Relaxed structures from a DFT study of an adlayer of CO on W(110)

They can include metastable forms and reference structures, such as a clean host or a free molecule. Learned potentials proposed many of the starting structures, and made any amorphous part.

A slab (C16O16W64), relaxed in rev-vdW-DF2 with the first 32 atoms held:
96
Lattice="10.9878 0 0 -3.6626 10.3594 0 0 0 22.5" pbc="T T F"
W 0 0 6
W 2.747 0 6
W 5.494 0 6
W 8.241 0 6
W -0.916 2.59 6
W 1.831 2.59 6
W 4.578 2.59 6
W 7.325 2.59 6
W -1.831 5.18 6
W 0.916 5.18 6
W 3.663 5.18 6
W 6.41 5.18 6
W -2.747 7.769 6
W 0 7.769 6
W 2.747 7.769 6
W 5.494 7.769 6
W 0.916 1.295 8.243
W 3.663 1.295 8.243
W 6.41 1.295 8.243
W 9.156 1.295 8.243
W 0 3.885 8.243
W 2.747 3.885 8.243
W 5.494 3.885 8.243
W 8.241 3.885 8.243
W -0.916 6.475 8.243
W 1.831 6.475 8.243
W 4.578 6.475 8.243
W 7.325 6.475 8.243
W -1.831 9.064 8.243
W 0.916 9.064 8.243
W 3.663 9.064 8.243
W 6.41 9.064 8.243
W 1.829 2.583 10.481
W 4.576 2.583 10.481
W 7.323 2.583 10.481
W 10.07 2.583 10.481
W -1.829 5.179 10.475
W 0.918 5.179 10.475
W 3.665 5.18 10.475
W 6.412 5.179 10.474
W -2.743 7.772 10.484
W 0.004 7.772 10.484
W 2.751 7.772 10.484
W 5.497 7.772 10.484
W -0.917 10.358 10.473
W 1.83 10.358 10.473
W 4.576 10.358 10.473
W 7.323 10.358 10.473
W 0.952 1.333 12.73
W 3.699 1.333 12.73
W 6.446 1.333 12.73
W 9.193 1.333 12.73
W 0.015 3.908 12.719
W 2.762 3.908 12.719
W 5.509 3.908 12.719
W 8.256 3.907 12.719
W -0.917 6.451 12.725
W 1.83 6.451 12.725
W 4.577 6.451 12.726
W 7.324 6.451 12.725
W -1.863 9.041 12.727
W 0.884 9.041 12.727
W 3.631 9.042 12.728
W 6.378 9.041 12.727
C 1.733 1.369 14.614
C 4.48 1.369 14.614
C 7.226 1.369 14.614
C 9.973 1.37 14.614
C -2.746 9.135 14.567
C 0.001 9.135 14.567
C 2.748 9.135 14.567
C 5.495 9.135 14.567
C -1.335 6.579 14.718
C 1.412 6.578 14.719
C 4.159 6.578 14.719
C 6.906 6.578 14.719
C 0.214 3.957 14.757
C 2.961 3.957 14.757
C 5.708 3.957 14.757
C 8.455 3.957 14.757
O -2.927 9.158 15.715
O -0.18 9.158 15.715
O 2.567 9.158 15.715
O 5.314 9.159 15.715
O 1.898 1.387 15.762
O 4.645 1.387 15.762
O 7.392 1.387 15.762
O 10.139 1.387 15.762
O 0.27 3.979 15.906
O 3.017 3.978 15.907
O 5.764 3.979 15.906
O 8.511 3.978 15.906
O -1.434 6.615 15.867
O 1.313 6.615 15.867
O 4.06 6.615 15.867
O 6.806 6.615 15.867

A slab (C16O16W64), relaxed in rev-vdW-DF2 with the first 32 atoms held:
96
Lattice="10.9878 0 0 -3.6626 10.3594 0 0 0 22.5" pbc="T T F"
W 0 0 6
W 2.747 0 6
W 5.494 0 6
W 8.241 0 6
W -0.916 2.59 6
W 1.831 2.59 6
W 4.578 2.59 6
W 7.325 2.59 6
W -1.831 5.18 6
W 0.916 5.18 6
W 3.663 5.18 6
W 6.41 5.18 6
W -2.747 7.769 6
W 0 7.769 6
W 2.747 7.769 6
W 5.494 7.769 6
W 0.916 1.295 8.243
W 3.663 1.295 8.243
W 6.41 1.295 8.243
W 9.156 1.295 8.243
W 0 3.885 8.243
W 2.747 3.885 8.243
W 5.494 3.885 8.243
W 8.241 3.885 8.243
W -0.916 6.475 8.243
W 1.831 6.475 8.243
W 4.578 6.475 8.243
W 7.325 6.475 8.243
W -1.831 9.064 8.243
W 0.916 9.064 8.243
W 3.663 9.064 8.243
W 6.41 9.064 8.243
W 2.74 0.004 10.478
W 5.487 0.004 10.478
W 8.234 0.004 10.478
W 10.981 0.004 10.478
W 1.825 2.594 10.478
W 4.572 2.594 10.478
W 7.319 2.594 10.478
W 10.066 2.594 10.478
W 0.909 5.184 10.478
W 3.656 5.184 10.478
W 6.403 5.184 10.478
W 9.15 5.184 10.478
W -0.007 7.774 10.477
W 2.74 7.774 10.477
W 5.487 7.774 10.477
W 8.234 7.774 10.477
W 0.905 1.302 12.722
W 3.652 1.302 12.722
W 6.399 1.302 12.722
W 9.146 1.302 12.722
W -0.011 3.892 12.722
W 2.736 3.892 12.722
W 5.483 3.892 12.722
W 8.23 3.892 12.722
W -0.927 6.482 12.722
W 1.82 6.482 12.722
W 4.567 6.482 12.722
W 7.314 6.482 12.722
W -1.842 9.072 12.722
W 0.905 9.072 12.722
W 3.652 9.072 12.722
W 6.399 9.072 12.722
C 1.559 0.839 14.589
C 4.307 0.84 14.589
C 7.053 0.84 14.589
C 9.8 0.84 14.589
C 0.65 3.432 14.588
C 3.397 3.433 14.588
C 6.144 3.433 14.588
C 8.891 3.433 14.588
C -0.275 6.019 14.59
C 2.472 6.019 14.59
C 5.219 6.02 14.59
C 7.966 6.02 14.59
C -1.187 8.609 14.589
C 1.56 8.61 14.589
C 4.307 8.61 14.589
C 7.054 8.61 14.589
O 1.709 0.733 15.734
O 4.457 0.734 15.734
O 7.203 0.735 15.734
O 9.95 0.734 15.734
O 0.799 3.326 15.733
O 3.546 3.326 15.733
O 6.294 3.326 15.733
O 9.04 3.326 15.733
O -0.126 5.913 15.735
O 2.621 5.913 15.735
O 5.368 5.914 15.735
O 8.115 5.914 15.735
O -1.036 8.504 15.734
O 1.711 8.505 15.734
O 4.458 8.505 15.734
O 7.205 8.505 15.734

A slab (C18O18W64), relaxed in rev-vdW-DF2 with the first 32 atoms held:
100
Lattice="10.9878 0 0 -3.6626 10.3594 0 0 0 22.5" pbc="T T F"
W 0 0 6
W 2.747 0 6
W 5.494 0 6
W 8.241 0 6
W -0.916 2.59 6
W 1.831 2.59 6
W 4.578 2.59 6
W 7.325 2.59 6
W -1.831 5.18 6
W 0.916 5.18 6
W 3.663 5.18 6
W 6.41 5.18 6
W -2.747 7.769 6
W 0 7.769 6
W 2.747 7.769 6
W 5.494 7.769 6
W 0.916 1.295 8.243
W 3.663 1.295 8.243
W 6.41 1.295 8.243
W 9.156 1.295 8.243
W 0 3.885 8.243
W 2.747 3.885 8.243
W 5.494 3.885 8.243
W 8.241 3.885 8.243
W -0.916 6.475 8.243
W 1.831 6.475 8.243
W 4.578 6.475 8.243
W 7.325 6.475 8.243
W -1.831 9.064 8.243
W 0.916 9.064 8.243
W 3.663 9.064 8.243
W 6.41 9.064 8.243
W 0.005 0.003 10.471
W 2.744 0.001 10.476
W -0.909 2.594 10.473
W 1.835 2.59 10.473
W 4.582 2.591 10.475
W 7.331 2.585 10.48
W -1.83 5.174 10.47
W 0.926 5.194 10.499
W 3.678 5.172 10.471
W 6.412 5.169 10.474
W -2.746 7.771 10.477
W -0.017 7.787 10.477
W 2.741 7.761 10.506
W 5.493 7.762 10.475
W 4.582 10.35 10.484
W 1.828 10.357 10.481
W 0.902 1.28 12.727
W 3.65 1.28 12.738
W 6.43 1.327 12.726
W 9.185 1.309 12.711
W -0.023 3.831 12.721
W 2.748 3.878 12.729
W 5.504 3.888 12.724
W 8.243 3.853 12.723
W -0.928 6.45 12.716
W 7.317 6.435 12.723
W 1.829 6.471 12.689
W 4.565 6.477 12.72
W 0.901 9.037 12.727
W 3.698 9.136 12.742
W 6.423 9.066 12.724
W -1.843 9.068 12.753
C 3.055 2.448 14.447
C 8.688 6.409 14.43
C 4.127 0.387 14.516
C 2.218 4.687 14.507
C 0.011 6.161 14.486
C 6.339 6.595 14.508
C 3.812 6.893 14.54
C 1.47 8.289 14.522
C 7.637 9.017 14.466
C 5.348 9.154 14.488
C 3.168 10.051 14.506
C 6.071 2.103 14.568
C 4.953 4.393 14.607
C -1.05 8.744 14.585
C 8.936 1.488 14.734
C -0.346 3.626 14.729
C 7.85 4.012 14.723
C 0.769 1.189 14.776
O 3.026 2.487 15.618
O 0.144 6.142 15.639
O 8.697 6.432 15.601
O 7.65 8.956 15.635
O 4.208 0.279 15.669
O 5.982 2.212 15.719
O 4.802 4.506 15.747
O 2.162 4.836 15.657
O 6.229 6.64 15.663
O 3.67 6.977 15.686
O 1.58 8.145 15.665
O -0.911 8.63 15.727
O 5.264 9.108 15.65
O 3.073 10.177 15.66
O 0.741 1.145 15.923
O 8.845 1.509 15.881
O -0.439 3.585 15.876
O 7.733 4.082 15.865

A slab (C18O18W64), relaxed in rev-vdW-DF2 with the first 32 atoms held:
100
Lattice="10.9878 0 0 -3.6626 10.3594 0 0 0 22.5" pbc="T T F"
W 0 0 6
W 2.747 0 6
W 5.494 0 6
W 8.241 0 6
W -0.916 2.59 6
W 1.831 2.59 6
W 4.578 2.59 6
W 7.325 2.59 6
W -1.831 5.18 6
W 0.916 5.18 6
W 3.663 5.18 6
W 6.41 5.18 6
W -2.747 7.769 6
W 0 7.769 6
W 2.747 7.769 6
W 5.494 7.769 6
W 0.916 1.295 8.243
W 3.663 1.295 8.243
W 6.41 1.295 8.243
W 9.156 1.295 8.243
W 0 3.885 8.243
W 2.747 3.885 8.243
W 5.494 3.885 8.243
W 8.241 3.885 8.243
W -0.916 6.475 8.243
W 1.831 6.475 8.243
W 4.578 6.475 8.243
W 7.325 6.475 8.243
W -1.831 9.064 8.243
W 0.916 9.064 8.243
W 3.663 9.064 8.243
W 6.41 9.064 8.243
W 0.002 0.007 10.477
W 8.244 0.004 10.469
W -0.915 2.593 10.479
W 1.831 2.59 10.475
W 4.578 2.587 10.479
W 7.325 2.59 10.472
W -1.831 5.186 10.484
W 0.92 5.183 10.474
W 3.661 5.173 10.478
W 6.407 5.175 10.468
W -2.747 7.778 10.485
W 0 7.77 10.491
W 2.747 7.761 10.485
W 5.494 7.769 10.475
W -0.919 10.356 10.474
W 1.832 10.353 10.485
W 0.907 1.27 12.723
W 3.674 1.334 12.726
W 6.439 1.329 12.716
W 9.151 1.305 12.72
W -0.012 3.846 12.726
W 2.755 3.91 12.723
W 5.5 3.874 12.72
W 8.212 3.85 12.716
W -0.93 6.406 12.738
W 7.302 6.44 12.724
W 1.846 6.523 12.731
W 4.577 6.455 12.728
W -1.845 9.018 12.731
W 0.93 9.133 12.738
W 3.687 9.099 12.725
W 6.411 9.084 12.727
C 5.992 6.526 14.438
C 5.008 9.01 14.438
C -0.416 5.449 14.499
C 8.22 6.108 14.509
C 3.668 6.686 14.532
C 1.275 7.262 14.536
C -1.266 8.287 14.535
C 7.329 8.854 14.528
C 2.782 9.441 14.513
C 0.423 10.097 14.498
C 1.344 0.677 14.614
C 3.443 2.201 14.553
C 0.213 2.982 14.556
C 2.317 4.507 14.612
C 6.326 1.65 14.733
C 8.318 3.54 14.735
C 5.31 4.097 14.748
C 9.328 1.088 14.75
O 5.985 6.588 15.606
O 5.013 8.946 15.606
O 3.415 2.334 15.707
O 0.239 2.849 15.71
O -0.315 5.324 15.653
O 8.325 6.085 15.667
O 3.57 6.766 15.685
O 1.161 7.426 15.676
O -1.15 8.124 15.676
O 7.425 8.773 15.681
O 2.675 9.467 15.671
O 0.324 10.224 15.653
O 1.458 0.534 15.754
O 2.204 4.65 15.753
O 9.388 1.001 15.894
O 6.29 1.713 15.882
O 8.352 3.479 15.884
O 5.245 4.185 15.892

A slab (C18O18W64), relaxed in rev-vdW-DF2 with the first 32 atoms held:
100
Lattice="10.9878 0 0 -3.6626 10.3594 0 0 0 22.5" pbc="T T F"
W 0 0 6
W 2.747 0 6
W 5.494 0 6
W 8.241 0 6
W -0.916 2.59 6
W 1.831 2.59 6
W 4.578 2.59 6
W 7.325 2.59 6
W -1.831 5.18 6
W 0.916 5.18 6
W 3.663 5.18 6
W 6.41 5.18 6
W -2.747 7.769 6
W 0 7.769 6
W 2.747 7.769 6
W 5.494 7.769 6
W 0.916 1.295 8.243
W 3.663 1.295 8.243
W 6.41 1.295 8.243
W 9.156 1.295 8.243
W 0 3.885 8.243
W 2.747 3.885 8.243
W 5.494 3.885 8.243
W 8.241 3.885 8.243
W -0.916 6.475 8.243
W 1.831 6.475 8.243
W 4.578 6.475 8.243
W 7.325 6.475 8.243
W -1.831 9.064 8.243
W 0.916 9.064 8.243
W 3.663 9.064 8.243
W 6.41 9.064 8.243
W -0.004 0.009 10.483
W 2.75 0.003 10.481
W -0.915 2.598 10.475
W 1.836 2.598 10.506
W 4.595 2.572 10.478
W 7.323 2.588 10.477
W -1.834 5.19 10.474
W 0.899 5.188 10.471
W 3.652 5.165 10.498
W 6.408 5.185 10.47
W -0.004 7.768 10.476
W 2.743 7.77 10.473
W 5.488 7.766 10.473
W 8.235 7.775 10.48
W 1.835 10.358 10.477
W 4.573 10.356 10.471
W 0.88 1.223 12.741
W 3.679 1.326 12.727
W 9.142 1.292 12.722
W 0.01 3.881 12.72
W 2.747 3.89 12.689
W 5.506 3.914 12.718
W 8.248 3.924 12.722
W -0.93 6.469 12.725
W 1.827 6.48 12.728
W 4.602 6.527 12.721
W 7.322 6.505 12.723
W -1.853 9.032 12.729
W 6.381 9.048 12.71
W 0.928 9.079 12.74
W 3.677 9.078 12.726
W 6.42 1.291 12.751
C 6.889 3.953 14.43
C 1.496 7.86 14.447
C 1.418 0.319 14.508
C 10.227 1.211 14.483
C 7.943 1.369 14.463
C 3.121 2.091 14.521
C 0.752 3.451 14.541
C 9.227 3.772 14.508
C 4.588 4.238 14.49
C 2.327 5.628 14.5
C 0.455 9.954 14.523
C 5.627 1.618 14.583
C -0.415 5.968 14.622
C -1.53 8.257 14.578
C 7.63 6.38 14.743
C 4.819 6.801 14.735
C 6.57 8.905 14.745
C 3.709 9.235 14.775
O 10.305 1.258 15.646
O 7.925 1.437 15.631
O 6.877 3.925 15.601
O 4.453 4.263 15.643
O 1.515 7.833 15.619
O 1.514 0.198 15.662
O 5.492 1.731 15.726
O 3.013 2.243 15.663
O 0.893 3.361 15.687
O 9.332 3.723 15.663
O 2.373 5.481 15.651
O -1.451 8.147 15.729
O 0.373 10.07 15.675
O -0.267 5.853 15.761
O 7.724 6.32 15.887
O 4.884 6.859 15.883
O 6.645 8.895 15.893
O 3.704 9.297 15.921

A slab (C18O18W64), relaxed in rev-vdW-DF2 with the first 32 atoms held:
100
Lattice="10.9878 0 0 -3.6626 10.3594 0 0 0 22.5" pbc="T T F"
W 0 0 6
W 2.747 0 6
W 5.494 0 6
W 8.241 0 6
W -0.916 2.59 6
W 1.831 2.59 6
W 4.578 2.59 6
W 7.325 2.59 6
W -1.831 5.18 6
W 0.916 5.18 6
W 3.663 5.18 6
W 6.41 5.18 6
W -2.747 7.769 6
W 0 7.769 6
W 2.747 7.769 6
W 5.494 7.769 6
W 0.916 1.295 8.243
W 3.663 1.295 8.243
W 6.41 1.295 8.243
W 9.156 1.295 8.243
W 0 3.885 8.243
W 2.747 3.885 8.243
W 5.494 3.885 8.243
W 8.241 3.885 8.243
W -0.916 6.475 8.243
W 1.831 6.475 8.243
W 4.578 6.475 8.243
W 7.325 6.475 8.243
W -1.831 9.064 8.243
W 0.916 9.064 8.243
W 3.663 9.064 8.243
W 6.41 9.064 8.243
W 8.239 0.003 10.477
W 10.985 0.002 10.491
W 1.837 2.576 10.492
W 4.586 2.583 10.473
W 7.328 2.588 10.466
W 10.069 2.59 10.478
W -1.825 5.183 10.47
W 0.928 5.176 10.472
W 3.671 5.174 10.47
W 6.419 5.175 10.473
W -2.742 7.772 10.482
W 0.004 7.767 10.481
W 2.755 7.759 10.472
W 5.509 7.769 10.492
W -0.916 10.355 10.483
W 1.83 10.353 10.47
W 3.685 1.283 12.746
W 6.414 1.29 12.726
W 9.16 1.293 12.728
W 0.947 1.363 12.746
W 0.035 3.933 12.709
W 2.8 3.901 12.712
W 5.503 3.879 12.721
W 8.248 3.884 12.726
W 4.581 6.42 12.712
W -0.887 6.495 12.716
W 1.857 6.457 12.715
W 7.344 6.458 12.745
W 0.906 9.031 12.716
W 3.63 9.016 12.709
W 6.357 9.013 12.745
W -1.855 9.081 12.72
C 9.938 0.744 14.518
C 7.4 1.016 14.496
C 5.161 1.413 14.46
C 0.615 2.477 14.483
C 8.844 3.049 14.494
C -0.287 4.815 14.516
C 7.719 5.024 14.46
C 2.69 9.036 14.515
C 5.192 8.958 14.481
C 2.797 1.459 14.566
C -1.393 7.108 14.58
C 6.878 7.235 14.565
C 0.159 9.304 14.579
C -2.495 9.531 14.577
C 2.589 4.255 14.712
C 4.174 6.506 14.711
C 1.417 6.772 14.676
C 5.308 4.021 14.762
O 7.528 0.938 15.647
O 5.124 1.394 15.631
O 0.564 2.623 15.639
O 8.962 2.955 15.645
O 7.727 5.066 15.63
O 5.04 8.959 15.637
O 10.077 0.646 15.662
O 2.678 1.445 15.72
O -0.351 4.927 15.67
O -1.502 7.22 15.726
O 6.85 7.352 15.719
O 2.563 9.061 15.669
O 0.017 9.369 15.725
O -2.619 9.618 15.724
O 1.297 6.858 15.818
O 5.272 4.049 15.91
O 2.519 4.346 15.857
O 4.066 6.543 15.856

A slab (C20O20W64), relaxed in rev-vdW-DF2 with the first 32 atoms held:
104
Lattice="10.9878 0 0 -3.6626 10.3594 0 0 0 22.5" pbc="T T F"
W 0 0 6
W 2.747 0 6
W 5.494 0 6
W 8.241 0 6
W -0.916 2.59 6
W 1.831 2.59 6
W 4.578 2.59 6
W 7.325 2.59 6
W -1.831 5.18 6
W 0.916 5.18 6
W 3.663 5.18 6
W 6.41 5.18 6
W -2.747 7.769 6
W 0 7.769 6
W 2.747 7.769 6
W 5.494 7.769 6
W 0.916 1.295 8.243
W 3.663 1.295 8.243
W 6.41 1.295 8.243
W 9.156 1.295 8.243
W 0 3.885 8.243
W 2.747 3.885 8.243
W 5.494 3.885 8.243
W 8.241 3.885 8.243
W -0.916 6.475 8.243
W 1.831 6.475 8.243
W 4.578 6.475 8.243
W 7.325 6.475 8.243
W -1.831 9.064 8.243
W 0.916 9.064 8.243
W 3.663 9.064 8.243
W 6.41 9.064 8.243
W 2.747 -0.001 10.47
W 5.494 0.006 10.477
W 8.241 0.001 10.487
W -0.914 2.584 10.48
W 1.831 2.589 10.469
W 4.578 2.596 10.477
W 7.326 2.591 10.487
W -1.83 5.174 10.48
W 0.916 5.179 10.47
W 3.662 5.186 10.477
W 6.41 5.181 10.487
W -2.745 7.764 10.48
W 0 7.769 10.469
W 2.747 7.776 10.477
W 5.494 7.77 10.487
W -3.661 10.354 10.48
W 6.4 1.234 12.729
W 0.925 1.309 12.728
W 3.658 1.281 12.723
W 9.169 1.359 12.729
W 5.484 3.823 12.729
W 0.009 3.9 12.729
W 2.742 3.871 12.723
W 8.253 3.948 12.73
W 4.569 6.413 12.729
W -0.907 6.489 12.728
W 1.826 6.461 12.723
W 7.338 6.538 12.729
W 3.652 9.003 12.729
W -1.822 9.079 12.729
W 0.91 9.05 12.723
W 6.421 9.127 12.73
C 2.314 1.302 14.438
C 1.399 3.891 14.438
C 0.483 6.481 14.438
C -0.433 9.071 14.438
C 6.977 0.422 14.506
C 4.591 0.899 14.494
C 0.03 1.706 14.509
C 8.625 2.189 14.51
C 6.061 3.01 14.506
C 3.676 3.489 14.493
C -0.884 4.296 14.51
C 7.709 4.777 14.511
C 5.146 5.601 14.506
C 2.76 6.078 14.494
C -1.801 6.886 14.509
C 6.793 7.369 14.51
C 4.229 8.19 14.507
C 1.845 8.668 14.493
C -2.716 9.476 14.51
C 5.878 9.957 14.511
O 7.085 0.268 15.65
O 4.687 0.806 15.647
O 2.311 1.304 15.606
O 3.771 3.396 15.646
O 1.396 3.892 15.606
O 5.253 5.447 15.65
O 2.856 5.986 15.647
O 0.479 6.483 15.606
O 1.94 8.576 15.646
O -0.436 9.072 15.606
O -0.07 1.802 15.661
O 8.522 2.343 15.654
O 6.168 2.857 15.65
O -0.985 4.393 15.662
O 7.606 4.933 15.654
O -1.901 6.982 15.661
O 6.69 7.522 15.654
O 4.337 8.037 15.65
O -2.816 9.572 15.662
O 5.774 10.113 15.654

A slab (C20O20W64), relaxed in rev-vdW-DF2 with the first 32 atoms held:
104
Lattice="10.9878 0 0 -3.6626 10.3594 0 0 0 22.5" pbc="T T F"
W 0 0 6
W 2.747 0 6
W 5.494 0 6
W 8.241 0 6
W -0.916 2.59 6
W 1.831 2.59 6
W 4.578 2.59 6
W 7.325 2.59 6
W -1.831 5.18 6
W 0.916 5.18 6
W 3.663 5.18 6
W 6.41 5.18 6
W -2.747 7.769 6
W 0 7.769 6
W 2.747 7.769 6
W 5.494 7.769 6
W 0.916 1.295 8.243
W 3.663 1.295 8.243
W 6.41 1.295 8.243
W 9.156 1.295 8.243
W 0 3.885 8.243
W 2.747 3.885 8.243
W 5.494 3.885 8.243
W 8.241 3.885 8.243
W -0.916 6.475 8.243
W 1.831 6.475 8.243
W 4.578 6.475 8.243
W 7.325 6.475 8.243
W -1.831 9.064 8.243
W 0.916 9.064 8.243
W 3.663 9.064 8.243
W 6.41 9.064 8.243
W 0 0.007 10.478
W 2.748 0.001 10.487
W 8.242 0 10.47
W -0.916 2.596 10.478
W 1.832 2.591 10.487
W 4.58 2.584 10.48
W 7.326 2.59 10.47
W -1.831 5.186 10.478
W 0.916 5.181 10.487
W 3.664 5.174 10.48
W 6.41 5.179 10.47
W -2.747 7.776 10.478
W 0.001 7.77 10.487
W 2.749 7.764 10.48
W 5.495 7.769 10.47
W 1.833 10.354 10.48
W 0.907 1.234 12.729
W 6.419 1.31 12.728
W 9.152 1.281 12.725
W 3.675 1.359 12.73
W -0.009 3.824 12.729
W 2.759 3.949 12.729
W 5.503 3.9 12.728
W 8.236 3.871 12.726
W -0.924 6.414 12.729
W 1.844 6.538 12.73
W 4.588 6.49 12.728
W 7.321 6.461 12.725
W -1.84 9.004 12.729
W 0.928 9.128 12.73
W 3.672 9.08 12.728
W 6.405 9.051 12.726
C 7.802 1.303 14.439
C 6.887 3.893 14.438
C 5.97 6.482 14.438
C 5.054 9.072 14.439
C 1.48 0.419 14.507
C 10.079 0.898 14.498
C 5.52 1.707 14.507
C 3.128 2.187 14.51
C 0.564 3.009 14.507
C 9.164 3.489 14.497
C 4.604 4.297 14.507
C 2.212 4.777 14.51
C -0.351 5.599 14.507
C 8.248 6.079 14.498
C 3.688 6.886 14.507
C 1.296 7.367 14.51
C -1.267 8.189 14.507
C 7.332 8.668 14.498
C 2.772 9.477 14.507
C 0.381 9.957 14.51
O 7.799 1.304 15.607
O 6.884 3.894 15.607
O 5.968 6.484 15.607
O 5.052 9.074 15.607
O 1.587 0.267 15.651
O 10.177 0.806 15.651
O 5.42 1.803 15.659
O 3.024 2.342 15.654
O 0.672 2.856 15.651
O 9.262 3.396 15.651
O 4.504 4.392 15.659
O 2.108 4.931 15.654
O -0.244 5.446 15.651
O 8.346 5.987 15.651
O 3.588 6.982 15.659
O 1.193 7.522 15.654
O -1.16 8.036 15.651
O 7.43 8.576 15.651
O 2.673 9.572 15.659
O 0.277 10.112 15.654

A slab (C20O20W64), relaxed in rev-vdW-DF2 with the first 32 atoms held:
104
Lattice="10.9878 0 0 -3.6626 10.3594 0 0 0 22.5" pbc="T T F"
W 0 0 6
W 2.747 0 6
W 5.494 0 6
W 8.241 0 6
W -0.916 2.59 6
W 1.831 2.59 6
W 4.578 2.59 6
W 7.325 2.59 6
W -1.831 5.18 6
W 0.916 5.18 6
W 3.663 5.18 6
W 6.41 5.18 6
W -2.747 7.769 6
W 0 7.769 6
W 2.747 7.769 6
W 5.494 7.769 6
W 0.916 1.295 8.243
W 3.663 1.295 8.243
W 6.41 1.295 8.243
W 9.156 1.295 8.243
W 0 3.885 8.243
W 2.747 3.885 8.243
W 5.494 3.885 8.243
W 8.241 3.885 8.243
W -0.916 6.475 8.243
W 1.831 6.475 8.243
W 4.578 6.475 8.243
W 7.325 6.475 8.243
W -1.831 9.064 8.243
W 0.916 9.064 8.243
W 3.663 9.064 8.243
W 6.41 9.064 8.243
W 2.746 -0.001 10.47
W 5.492 0.006 10.478
W 8.24 0 10.487
W 1.83 2.589 10.47
W 4.577 2.595 10.478
W 7.324 2.59 10.487
W 10.072 2.583 10.479
W 0.915 5.179 10.47
W 3.661 5.185 10.478
W 6.409 5.179 10.487
W 9.157 5.173 10.479
W -0.001 7.769 10.47
W 2.745 7.775 10.478
W 5.493 7.769 10.487
W 8.241 7.763 10.479
W 7.325 10.353 10.479
W 6.397 1.231 12.73
W 0.921 1.308 12.727
W 3.654 1.279 12.726
W 9.166 1.356 12.73
W 5.482 3.821 12.729
W 0.005 3.898 12.727
W 2.738 3.869 12.726
W 8.25 3.946 12.73
W 4.566 6.411 12.729
W -0.91 6.488 12.727
W 1.823 6.459 12.726
W 7.335 6.536 12.73
W 0.907 9.049 12.726
W 3.65 9.001 12.73
W -1.826 9.078 12.727
W 6.419 9.126 12.73
C 2.29 1.291 14.438
C 1.374 3.881 14.438
C 0.457 6.47 14.438
C -0.457 9.06 14.438
C 6.958 0.407 14.508
C 4.57 0.887 14.5
C 0.01 1.696 14.504
C 8.606 2.176 14.51
C 6.042 2.997 14.507
C 3.653 3.477 14.5
C -0.907 4.285 14.504
C 7.69 4.766 14.51
C 5.126 5.588 14.508
C 2.737 6.067 14.5
C -1.823 6.875 14.504
C 6.774 7.356 14.509
C 4.211 8.178 14.508
C 1.822 8.656 14.5
C -2.738 9.465 14.504
C 5.859 9.946 14.509
O 2.29 1.29 15.606
O 1.374 3.88 15.606
O 0.458 6.47 15.606
O -0.458 9.059 15.606
O 7.063 0.253 15.651
O 4.668 0.792 15.652
O -0.09 1.789 15.657
O 8.5 2.329 15.653
O 6.147 2.843 15.651
O 3.752 3.382 15.652
O -1.006 4.378 15.657
O 7.584 4.919 15.653
O 5.231 5.433 15.652
O 2.836 5.973 15.653
O -1.922 6.968 15.656
O 6.668 7.509 15.653
O 4.316 8.024 15.652
O 1.92 8.561 15.652
O -2.837 9.558 15.656
O 5.754 10.099 15.653

A slab (C21O21W64), relaxed in rev-vdW-DF2 with the first 32 atoms held:
106
Lattice="10.9878 0 0 -3.6626 10.3594 0 0 0 22.5" pbc="T T F"
W 0 0 6
W 2.747 0 6
W 5.494 0 6
W 8.241 0 6
W -0.916 2.59 6
W 1.831 2.59 6
W 4.578 2.59 6
W 7.325 2.59 6
W -1.831 5.18 6
W 0.916 5.18 6
W 3.663 5.18 6
W 6.41 5.18 6
W -2.747 7.769 6
W 0 7.769 6
W 2.747 7.769 6
W 5.494 7.769 6
W 0.916 1.295 8.243
W 3.663 1.295 8.243
W 6.41 1.295 8.243
W 9.156 1.295 8.243
W 0 3.885 8.243
W 2.747 3.885 8.243
W 5.494 3.885 8.243
W 8.241 3.885 8.243
W -0.916 6.475 8.243
W 1.831 6.475 8.243
W 4.578 6.475 8.243
W 7.325 6.475 8.243
W -1.831 9.064 8.243
W 0.916 9.064 8.243
W 3.663 9.064 8.243
W 6.41 9.064 8.243
W 2.746 -0.001 10.494
W 5.496 0.001 10.469
W -0.913 2.59 10.492
W 1.833 2.586 10.477
W 4.573 2.593 10.457
W 7.324 2.586 10.469
W 0.916 5.179 10.463
W 3.665 5.179 10.476
W 6.409 5.18 10.494
W 9.152 5.177 10.478
W -2.743 7.766 10.459
W 0 7.773 10.477
W 2.747 7.766 10.491
W 5.496 7.773 10.471
W 4.579 10.358 10.462
W 7.322 10.356 10.471
W 3.672 1.27 12.741
W 6.387 1.31 12.683
W 9.146 1.285 12.743
W -0.012 3.868 12.728
W 2.752 3.88 12.713
W 5.52 3.882 12.74
W -0.918 6.475 12.706
W 1.843 6.49 12.726
W 7.303 6.471 12.744
W 6.429 9.05 12.695
W -1.837 9.085 12.742
W 3.668 9.077 12.745
W 0.926 1.327 12.788
W 8.272 3.906 12.787
W 4.55 6.454 12.787
W 0.906 9.027 12.786
C 3.983 3.006 14.274
C -2.114 7.317 14.283
C 4.602 10.328 14.295
C 10.491 1.019 14.42
C 8.495 2.407 14.429
C 4.364 7.886 14.422
C 2.384 9.31 14.43
C 2.05 4.375 14.537
C -0.183 5.954 14.511
C 3.894 0.59 14.633
C 1.687 1.81 14.597
C 6.234 3.897 14.633
C 8.508 4.747 14.61
C 4.347 5.568 14.592
C 0.185 8.521 14.605
C 6.191 1.446 14.727
C -0.226 3.524 14.732
C 6.626 6.431 14.651
C 2.093 6.804 14.732
C 6.669 8.877 14.726
C -2.027 9.735 14.65
O 4.045 2.964 15.457
O -2.175 7.362 15.465
O 4.603 10.336 15.474
O 10.476 0.946 15.59
O 8.429 2.395 15.598
O 4.427 7.928 15.592
O 2.376 9.377 15.599
O 1.834 1.969 15.729
O 1.967 4.433 15.691
O 8.615 4.943 15.74
O 4.246 5.377 15.726
O -0.101 5.895 15.667
O 0.037 8.354 15.736
O 3.918 0.479 15.78
O 6.346 3.909 15.78
O 6.509 6.409 15.796
O -2.047 9.852 15.795
O 6.14 1.481 15.867
O -0.308 3.402 15.867
O 2.18 6.92 15.867
O 6.722 8.839 15.867
